Relaxed structures: Fm-3m Rh(111) on F-43m GaAs(111)B

9 cells of Rh(111) on 4 of GaAs(111)B, with [1-10] along [10-1]; the film is strained by −0.7% and −0.7% in the plane and +0.6% along its normal. The learned potential PET-MAD placed the film on the substrate, for up to three pairs of terminations. DFT then relaxed up to 6 Å on each side of the interface, with the rest of the substrate held and the rest of the film rigid, and the same atoms of each slab alone.

The interface (As28Ga28Rh54), relaxed in r2SCAN+rVV10:
110
Lattice="7.9899 0 0 -3.9949 6.9194 0 0 0 48" pbc="T T F"
As -2.003 5.761 6.83
Ga -2.003 3.704 8.388
Ga -3.782 6.794 8.396
Ga -0.223 6.79 8.399
As 5.984 1.148 8.917
Ga 1.994 3.463 9.272
As 1.994 1.129 9.536
As -0.03 4.619 9.537
As 4.017 4.624 9.54
Ga 5.992 1.155 11.634
Ga 1.997 1.166 11.958
Ga 0.011 4.606 11.958
Ga 3.985 4.607 11.961
As 0 2.307 12.692
As 3.995 2.307 12.692
As -1.998 5.766 12.692
As 1.998 5.766 12.692
Ga 0 2.307 15.139
Ga 3.995 2.307 15.139
Ga -1.998 5.766 15.139
Ga 1.998 5.766 15.139
As 0 0 15.954
As 3.995 0 15.954
As -1.997 3.46 15.954
As 1.997 3.46 15.954
Ga 0 0 18.4
Ga 3.995 0 18.4
Ga -1.997 3.46 18.4
Ga 1.997 3.46 18.4
As 1.998 1.153 19.216
As 5.992 1.153 19.216
As 0 4.613 19.216
As 3.995 4.613 19.216
Ga 1.998 1.153 21.662
Ga 5.992 1.153 21.662
Ga 0 4.613 21.662
Ga 3.995 4.613 21.662
As 0 2.307 22.478
As 3.995 2.307 22.478
As -1.998 5.766 22.478
As 1.998 5.766 22.478
Ga -0.004 2.293 24.901
Ga -2.004 5.771 24.902
Ga 2.009 5.78 24.901
Ga 3.99 2.311 24.993
As -1.953 3.486 25.731
As 1.943 3.493 25.723
As 0.001 6.871 25.73
As 0.004 0 25.827
Ga -1.329 3.879 28.117
Ga 1.291 3.87 28.111
Ga -0.027 6.135 28.117
Ga 7.964 0.018 28.328
As 2.344 1.383 28.375
As 5.592 1.387 28.385
As 3.971 4.202 28.375
Rh 3.98 0.747 30.143
Rh 2.636 3.094 30.129
Rh 5.34 3.104 30.142
Rh -0.009 3.091 30.188
Rh -1.335 5.387 30.203
Rh 1.316 5.386 30.187
Rh 1.292 0.76 30.368
Rh 6.672 0.764 30.367
Rh 3.985 5.425 30.368
Rh 3.99 2.313 32.438
Rh -1.327 2.319 32.485
Rh 1.327 2.32 32.489
Rh -2.656 4.614 32.494
Rh 0.003 4.615 32.451
Rh 2.652 4.615 32.489
Rh -1.327 6.917 32.494
Rh 1.326 6.914 32.485
Rh 0.004 0.001 32.581
Rh 0.036 1.53 34.704
Rh 2.702 1.524 34.666
Rh 5.361 1.521 34.66
Rh -1.3 3.828 34.666
Rh 1.363 3.829 34.663
Rh 4.029 3.822 34.666
Rh -2.621 6.13 34.715
Rh 0.033 6.136 34.666
Rh 2.69 6.128 34.704
Rh 1.361 0.756 36.882
Rh 4.025 0.756 36.882
Rh 6.688 0.756 36.882
Rh 0.03 3.062 36.882
Rh 2.693 3.062 36.882
Rh 5.356 3.062 36.882
Rh -1.302 5.369 36.882
Rh 1.361 5.369 36.882
Rh 4.025 5.369 36.882
Rh -1.304 2.29 39.056
Rh 1.359 2.29 39.056
Rh 4.023 2.29 39.056
Rh -2.636 4.596 39.056
Rh 0.028 4.596 39.056
Rh 2.691 4.596 39.056
Rh -3.967 6.903 39.056
Rh -1.304 6.903 39.056
Rh 1.359 6.903 39.056
Rh 0.029 1.522 41.208
Rh 2.693 1.522 41.208
Rh 5.356 1.522 41.208
Rh -1.302 3.828 41.208
Rh 1.361 3.828 41.208
Rh 4.024 3.828 41.208
Rh -2.634 6.135 41.208
Rh 0.029 6.135 41.208
Rh 2.693 6.135 41.208

The strained slab of Fm-3m Rh(111) alone (Rh54), relaxed in r2SCAN+rVV10:
54
Lattice="7.9899 0 0 -3.9949 6.9194 0 0 0 24" pbc="T T F"
Rh 1.333 0.772 6.553
Rh 3.996 0.772 6.553
Rh 6.659 0.772 6.553
Rh 0.001 3.079 6.553
Rh 2.664 3.079 6.553
Rh 5.328 3.079 6.553
Rh -1.331 5.385 6.553
Rh 1.333 5.385 6.553
Rh 3.996 5.385 6.553
Rh -0.004 0.006 8.71
Rh 2.659 0.006 8.71
Rh 5.322 0.006 8.71
Rh -1.336 2.313 8.71
Rh 1.328 2.313 8.71
Rh 3.991 2.313 8.71
Rh -2.667 4.619 8.71
Rh -0.004 4.619 8.71
Rh 2.659 4.619 8.71
Rh 0.015 1.533 10.895
Rh 2.678 1.533 10.895
Rh 5.341 1.533 10.895
Rh -1.317 3.839 10.895
Rh 1.346 3.839 10.895
Rh 4.01 3.839 10.895
Rh -2.649 6.146 10.895
Rh 0.015 6.146 10.896
Rh 2.678 6.146 10.895
Rh 1.331 0.773 13.104
Rh 3.994 0.773 13.104
Rh 6.658 0.773 13.104
Rh 0 3.08 13.104
Rh 2.663 3.08 13.104
Rh 5.326 3.08 13.104
Rh -1.332 5.386 13.104
Rh 1.331 5.386 13.104
Rh 3.994 5.386 13.104
Rh 2.661 0.001 15.278
Rh 5.324 0.001 15.278
Rh 7.987 0.001 15.278
Rh 1.329 2.307 15.278
Rh 3.993 2.307 15.278
Rh 6.656 2.307 15.278
Rh -0.003 4.614 15.278
Rh 2.661 4.614 15.278
Rh 5.324 4.614 15.278
Rh -0.001 1.539 17.429
Rh 2.663 1.539 17.429
Rh 5.326 1.539 17.429
Rh -1.332 3.845 17.429
Rh 1.331 3.845 17.429
Rh 3.994 3.845 17.429
Rh -2.664 6.152 17.429
Rh -0.001 6.152 17.429
Rh 2.663 6.152 17.429

The interface (As28Ga28Rh54), relaxed in r2SCAN+rVV10:
110
Lattice="7.9899 0 0 -3.9949 6.9194 0 0 0 48" pbc="T T F"
Ga 3.992 2.481 7.3
Ga -2.154 5.673 7.3
Ga 2.153 5.671 7.296
As -0.003 0.291 7.383
As -1.746 3.308 7.382
As 1.741 3.31 7.38
As 0 6.915 7.444
Ga 0.002 0.004 9.865
Ga -1.991 3.454 9.865
Ga 1.993 3.455 9.862
Ga 0.003 6.918 9.939
As 1.993 1.155 10.729
As 6.001 1.155 10.73
As 0.002 4.604 10.729
As 3.996 4.611 10.719
Ga 1.998 1.153 13.166
Ga 5.992 1.153 13.166
Ga 0 4.613 13.166
Ga 3.995 4.613 13.166
As 0 2.307 13.981
As 3.995 2.307 13.981
As -1.998 5.766 13.981
As 1.998 5.766 13.981
Ga 0 2.307 16.428
Ga 3.995 2.307 16.428
Ga -1.998 5.766 16.428
Ga 1.998 5.766 16.428
As 0 0 17.243
As 3.995 0 17.243
As -1.997 3.46 17.243
As 1.997 3.46 17.243
Ga 0 0 19.69
Ga 3.995 0 19.69
Ga -1.997 3.46 19.69
Ga 1.997 3.46 19.69
As 1.998 1.153 20.505
As 5.992 1.153 20.505
As 0 4.613 20.505
As 3.995 4.613 20.505
Ga 1.998 1.153 22.951
Ga 5.992 1.153 22.951
Ga 0 4.613 22.951
Ga 3.995 4.613 22.951
As -0.05 2.284 23.734
As 4.043 2.279 23.738
As 1.992 5.821 23.734
As -1.998 5.766 23.907
As 1.998 3.461 25.943
Ga -0.152 2.238 26.208
Ga 4.143 2.221 26.22
Ga 1.981 5.935 26.208
Ga -2.012 5.774 26.492
As 4.031 0.025 27.349
As 7.931 0.035 27.326
As 5.989 3.416 27.348
Ga 2.012 3.455 28.196
Rh 4.638 0.353 29.708
Rh 7.37 0.36 29.683
Rh 6.011 2.73 29.707
Rh 2.013 0.393 29.861
Rh 0.6 2.639 29.917
Rh 3.424 2.639 29.91
Rh -0.64 4.985 29.868
Rh 4.663 4.983 29.861
Rh 2.011 5.084 29.918
Rh 6.01 1.145 31.911
Rh 0.683 1.131 32.036
Rh 3.346 1.133 32.031
Rh -0.661 3.461 32.04
Rh 2.015 3.452 32.03
Rh 4.689 3.458 32.031
Rh -1.983 5.76 32.026
Rh 0.669 5.764 32.04
Rh 3.36 5.766 32.037
Rh -0.671 1.926 34.196
Rh 1.996 1.929 34.222
Rh 4.658 1.926 34.19
Rh -1.999 4.231 34.226
Rh 0.665 4.231 34.226
Rh 3.324 4.23 34.222
Rh -3.335 6.541 34.226
Rh -0.667 6.539 34.226
Rh 1.994 6.542 34.196
Rh 2 0.386 36.419
Rh 4.663 0.386 36.419
Rh 7.326 0.386 36.419
Rh 0.668 2.692 36.419
Rh 3.331 2.692 36.419
Rh 5.995 2.692 36.419
Rh -0.663 4.998 36.419
Rh 2 4.998 36.419
Rh 4.663 4.998 36.419
Rh 0.67 1.151 38.593
Rh 3.334 1.151 38.593
Rh 5.997 1.151 38.593
Rh -0.661 3.457 38.593
Rh 2.002 3.457 38.593
Rh 4.665 3.457 38.593
Rh -1.993 5.764 38.593
Rh 0.67 5.764 38.593
Rh 3.334 5.764 38.593
Rh -0.661 1.922 40.745
Rh 2.002 1.922 40.745
Rh 4.665 1.922 40.745
Rh -1.993 4.228 40.745
Rh 0.671 4.228 40.745
Rh 3.334 4.228 40.745
Rh -3.324 6.535 40.745
Rh -0.661 6.535 40.745
Rh 2.002 6.535 40.745
